Relaxed crystal structures

HoOsB2 (Pnma), relaxed in r2SCAN:
{"group": "Pnma", "cell": {"a": 5.856, "b": 5.287, "c": 6.347}, "sites": [["Ho", "4c", 0.0099, 0.25, 0.1654], ["Os", "4c", 0.1771, 0.25, 0.681], ["B", "8d", 0.1377, 0.5823, 0.461]]}

HoRh4B4 (P42/nmc), relaxed in r2SCAN:
{"group": "P4_2/nmc", "origin": 1, "cell": {"a": 5.302, "c": 7.401}, "sites": [["Ho", "2b", 0, 0, 0.5], ["Rh", "8g", 0, 0.2488, 0.1457], ["B", "8g", 0, 0.3301, 0.8505]]}

HoPd2B2C (I4/mmm), relaxed in r2SCAN:
{"group": "I4/mmm", "cell": {"a": 3.736, "c": 10.809}, "sites": [["Ho", "2a", 0, 0, 0], ["Pd", "4d", 0, 0.5, 0.25], ["B", "4e", 0, 0, 0.3641], ["C", "2b", 0, 0, 0.5]]}

HoRuB2 (Pnma), relaxed in r2SCAN:
{"group": "Pnma", "cell": {"a": 5.863, "b": 5.287, "c": 6.329}, "sites": [["Ho", "4c", 0.0103, 0.25, 0.1639], ["Ru", "4c", 0.182, 0.25, 0.6819], ["B", "8d", 0.1319, 0.5841, 0.4617]]}

HoMgRuH6 (F-43m), relaxed in r2SCAN:
{"group": "F-43m", "cell": {"a": 6.83}, "sites": [["Ru", "4a", 0, 0, 0], ["Ho", "4c", 0.25, 0.25, 0.25], ["Mg", "4d", 0.75, 0.75, 0.75], ["H", "24f", 0.2521, 0, 0]]}

Ho2TcH6 (Fm-3m), relaxed in r2SCAN:
{"group": "Fm-3m", "cell": {"a": 7.057}, "sites": [["Tc", "4a", 0, 0, 0], ["Ho", "8c", 0.25, 0.25, 0.25], ["H", "24e", 0.2501, 0, 0]]}

Ho2ReH6 (Fm-3m), relaxed in r2SCAN:
{"group": "Fm-3m", "cell": {"a": 7.093}, "sites": [["Re", "4a", 0, 0, 0], ["Ho", "8c", 0.25, 0.25, 0.25], ["H", "24e", 0.2489, 0, 0]]}

HoLuTcH6 (F-43m), relaxed in r2SCAN:
{"group": "F-43m", "cell": {"a": 7.006}, "sites": [["Tc", "4a", 0, 0, 0], ["Ho", "4c", 0.25, 0.25, 0.25], ["Lu", "4d", 0.75, 0.75, 0.75], ["H", "24f", 0.2521, 0, 0]]}

HoScRu2B4 (Pmn21), relaxed in r2SCAN:
{"group": "Pmn2_1", "cell": {"a": 5.227, "b": 5.777, "c": 6.23}, "sites": [["Ho", "2a", 0, 0.7609, 0.1639], ["Sc", "2a", 0, 0.2643, 0.3283], ["Ru", "2a", 0, 0.9289, 0.6811], ["Ru", "2a", 0, 0.4322, 0.8193], ["B", "4b", 0.3334, 0.8819, 0.4673], ["B", "4b", 0.3327, 0.3897, 0.0385]]}

HoYRu2B4 (Pmn21), relaxed in r2SCAN:
{"group": "Pmn2_1", "cell": {"a": 5.297, "b": 5.885, "c": 6.34}, "sites": [["Ho", "2a", 0, 0.7607, 0.1639], ["Y", "2a", 0, 0.2606, 0.3365], ["Ru", "2a", 0, 0.9318, 0.6824], ["Ru", "2a", 0, 0.4315, 0.8184], ["B", "4b", 0.3343, 0.8815, 0.4609], ["B", "4b", 0.3347, 0.3805, 0.0381]]}

HoYRu2B4 (Pmc21), relaxed in r2SCAN:
{"group": "Pmc2_1", "cell": {"a": 5.297, "b": 6.34, "c": 5.884}, "sites": [["Ho", "2a", 0, 0.914, 0.0103], ["Y", "2b", 0.5, 0.5865, 0.989], ["Ru", "2a", 0, 0.4313, 0.1816], ["Ru", "2b", 0.5, 0.0673, 0.8183], ["B", "4c", 0.3338, 0.2103, 0.1303], ["B", "4c", 0.1648, 0.2875, 0.8682]]}

HoYRu2B4 (Amm2), relaxed in r2SCAN:
{"group": "Amm2", "cell": {"a": 7.375, "b": 4.975, "c": 6.28}, "sites": [["Ho", "2a", 0, 0, 0], ["Y", "2b", 0.5, 0, -0.0125], ["Ru", "4c", 0.2183, 0, 0.5952], ["B", "8f", 0.2424, 0.1709, 0.2839]]}
